Relaxed surfaces of RuCu2I5 (Cm)

Miller indices refer to the conventional cell with roughly a = 13.5 Å, b = 4.1 Å, c = 10.1 Å, beta = 121.8°. A slab's termination, or an adsorbate's site, needn't be the most stable one. Unless it was free, the lattice is the bulk crystal's, which may come from another functional.

A (20-1) slab (4 Cu, 10 I and 2 Ru atoms), relaxed in r2SCAN with the first 8 atoms held:
16
Lattice="4.0907 0 0 2.0454 8.7319 0 0 0 26.3186" pbc="T T F"
I 2.045 5.06 5.821
Cu 4.091 4.15 7.029
I 4.091 1.679 7.679
Cu 2.045 5.711 8.334
I 4.091 7.301 8.784
Ru 2.045 1.234 9.443
I 2.045 3.827 10.128
I 4.091 0.824 11.193
Cu 2.045 4.735 12.622
I 4.091 6.272 12.728
I 2.045 2.772 14.265
Cu 4.091 7.073 15.164
I 2.045 8.548 15.685
Ru 4.091 2.549 16.045
I 4.091 5.104 16.77
I 2.045 2.159 17.814

A (20-1) slab with H added as an adsorbate (8 Cu, 1 H, 20 I and 4 Ru atoms), relaxed in r2SCAN with the first 16 atoms held:
33
Lattice="8.1815 0 0 2.0454 8.7319 0 0 0 26.3186" pbc="T T F"
I 2.045 5.06 5.821
I 6.136 5.06 5.821
Cu 4.091 4.15 7.029
Cu 8.181 4.15 7.029
I 4.091 1.679 7.679
I 8.181 1.679 7.679
Cu 2.045 5.711 8.334
Cu 6.136 5.711 8.334
I 4.091 7.301 8.784
I 8.181 7.301 8.784
Ru 2.045 1.234 9.443
Ru 6.136 1.234 9.443
I 2.045 3.827 10.128
I 6.136 3.827 10.128
I 4.091 0.824 11.193
I 8.181 0.824 11.193
Cu 2.063 4.724 12.636
Cu 6.124 4.716 12.634
I 4.098 6.284 12.638
I 8.179 6.24 12.742
I 2.077 2.778 14.307
I 6.111 2.779 14.308
Cu 4.109 7.093 15.053
Cu 8.183 6.977 15.201
I 2.039 8.531 15.503
I 6.151 8.5 15.713
Ru 8.185 2.467 16.059
Ru 4.094 2.501 16.22
I 4.093 5.182 16.745
I 8.189 5.03 16.82
H 4.085 3.07 17.666
I 1.964 1.97 17.846
I 6.225 1.982 17.849

A (20-1) slab with H added as an adsorbate (8 Cu, 1 H, 20 I and 4 Ru atoms), relaxed in r2SCAN with the first 16 atoms held:
33
Lattice="8.1815 0 0 2.0454 8.7319 0 0 0 26.3186" pbc="T T F"
I 2.045 5.06 5.821
I 6.136 5.06 5.821
Cu 4.091 4.15 7.029
Cu 8.181 4.15 7.029
I 4.091 1.679 7.679
I 8.181 1.679 7.679
Cu 2.045 5.711 8.334
Cu 6.136 5.711 8.334
I 4.091 7.301 8.784
I 8.181 7.301 8.784
Ru 2.045 1.234 9.443
Ru 6.136 1.234 9.443
I 2.045 3.827 10.128
I 6.136 3.827 10.128
I 4.091 0.824 11.193
I 8.181 0.824 11.193
Cu 2.032 4.726 12.636
Cu 6.148 4.703 12.63
I 4.103 6.24 12.717
I 8.169 6.269 12.743
I 2.059 2.774 14.311
I 6.127 2.769 14.314
Cu 4.15 7.064 15.146
Cu 8.138 7.011 15.209
I 2.043 8.559 15.314
I 6.145 8.547 15.8
Ru 4.092 2.569 16.108
Ru 8.185 2.468 16.17
I 4.086 5.138 16.783
I 8.195 5.109 16.885
H 8.181 1.29 17.187
I 2.101 2.218 17.907
I 6.084 2.225 17.909

A (20-1) slab with H added as an adsorbate (8 Cu, 1 H, 20 I and 4 Ru atoms), relaxed in r2SCAN with the first 16 atoms held:
33
Lattice="8.1815 0 0 2.0454 8.7319 0 0 0 26.3186" pbc="T T F"
I 2.045 5.06 5.821
I 6.136 5.06 5.821
Cu 4.091 4.15 7.029
Cu 8.181 4.15 7.029
I 4.091 1.679 7.679
I 8.181 1.679 7.679
Cu 2.045 5.711 8.334
Cu 6.136 5.711 8.334
I 4.091 7.301 8.784
I 8.181 7.301 8.784
Ru 2.045 1.234 9.443
Ru 6.136 1.234 9.443
I 2.045 3.827 10.128
I 6.136 3.827 10.128
I 4.091 0.824 11.193
I 8.181 0.824 11.193
Cu 2.056 4.703 12.637
Cu 6.138 4.727 12.627
I 4.092 6.274 12.71
I 8.192 6.263 12.697
I 2.052 2.717 14.266
I 6.138 2.777 14.294
Cu 8.184 7.208 15.04
Cu 4.099 7.236 15.054
I 2.038 8.572 15.764
I 6.154 8.551 15.81
Ru 4.087 2.528 16.069
Ru 8.194 2.537 16.066
I 3.969 5.151 16.723
I 8.312 5.152 16.726
H 2.055 5.246 16.757
I 6.142 2.274 17.85
I 2.047 2.163 17.853

A (20-1) slab with CO added as an adsorbate (1 C, 8 Cu, 20 I, 1 O and 4 Ru atoms), relaxed in r2SCAN with the first 16 atoms held:
34
Lattice="8.1815 0 0 2.0454 8.7319 0 0 0 26.3186" pbc="T T F"
I 2.045 2.116 5.965
I 6.136 2.116 5.965
I 4.091 5.069 7.005
I 8.181 5.069 7.005
Ru 4.091 2.515 7.731
Ru 8.181 2.515 7.731
I 2.045 8.512 8.113
I 6.136 8.512 8.113
Cu 4.091 7.03 8.622
Cu 8.181 7.03 8.622
I 2.045 2.747 9.506
I 6.136 2.747 9.506
I 4.091 6.213 11.054
I 8.181 6.213 11.054
Cu 2.045 4.674 11.193
Cu 6.136 4.674 11.193
I 4.091 0.753 12.587
I 8.18 0.765 12.585
I 2.064 3.791 13.678
I 6.118 3.802 13.679
Ru 2.037 1.174 14.315
Ru 6.143 1.188 14.316
I 4.08 7.253 14.961
I 8.189 7.271 14.967
Cu 2.018 5.722 15.393
Cu 6.158 5.748 15.387
I 4.09 1.506 16.112
I 8.182 1.574 16.099
Cu 8.189 3.946 16.92
I 2.098 4.988 17.881
I 6.094 4.992 17.872
Cu 4.1 3.306 18.028
C 4.106 2.366 19.595
O 4.111 1.782 20.567

A (20-1) slab with CO added as an adsorbate (1 C, 8 Cu, 20 I, 1 O and 4 Ru atoms), relaxed in r2SCAN with the first 16 atoms held:
34
Lattice="8.1815 0 0 2.0454 8.7319 0 0 0 26.3186" pbc="T T F"
I 2.045 5.06 5.821
I 6.136 5.06 5.821
Cu 4.091 4.15 7.029
Cu 8.181 4.15 7.029
I 4.091 1.679 7.679
I 8.181 1.679 7.679
Cu 2.045 5.711 8.334
Cu 6.136 5.711 8.334
I 4.091 7.301 8.784
I 8.181 7.301 8.784
Ru 2.045 1.234 9.443
Ru 6.136 1.234 9.443
I 2.045 3.827 10.128
I 6.136 3.827 10.128
I 4.091 0.824 11.193
I 8.181 0.824 11.193
Cu 2.027 4.786 12.576
I 4.151 6.216 12.646
Cu 6.17 4.59 12.75
I 8.135 6.253 12.838
I 1.869 2.798 14.097
I 5.994 2.79 14.596
Cu 4.222 7.253 14.966
Cu 8.073 6.864 15.313
I 2.043 8.592 15.276
I 6.182 8.339 16.036
Ru 8.341 2.421 16.106
I 3.394 5.581 16.687
I 7.635 4.865 17.015
Ru 5.118 3.693 17.317
I 2.437 2.322 17.746
I 6.709 1.663 18.148
C 4.962 4.234 19.033
O 4.878 4.581 20.126

A (20-1) slab (8 Cu, 20 I and 4 Ru atoms), relaxed in r2SCAN with the first 16 atoms held:
32
Lattice="8.1815 0 0 2.0454 8.7319 0 0 0 26.3186" pbc="T T F"
I 2.045 2.116 5.965
I 6.136 2.116 5.965
I 4.091 5.069 7.005
I 8.181 5.069 7.005
Ru 4.091 2.515 7.731
Ru 8.181 2.515 7.731
I 2.045 8.512 8.113
I 6.136 8.512 8.113
Cu 4.091 7.03 8.622
Cu 8.181 7.03 8.622
I 2.045 2.747 9.506
I 6.136 2.747 9.506
I 4.091 6.213 11.054
I 8.181 6.213 11.054
Cu 2.045 4.674 11.193
Cu 6.136 4.674 11.193
I 4.09 0.723 12.592
I 8.181 0.721 12.593
I 2.044 3.78 13.669
I 6.139 3.778 13.668
Ru 2.045 1.163 14.316
Ru 6.136 1.162 14.316
I 4.093 7.241 15.016
I 8.18 7.241 15.02
Cu 2.05 5.662 15.466
Cu 6.135 5.657 15.466
I 4.091 1.601 16.09
I 8.18 1.593 16.091
Cu 4.088 4.037 16.806
Cu 8.178 4.017 16.832
I 2.044 4.991 17.972
I 6.133 4.988 17.974
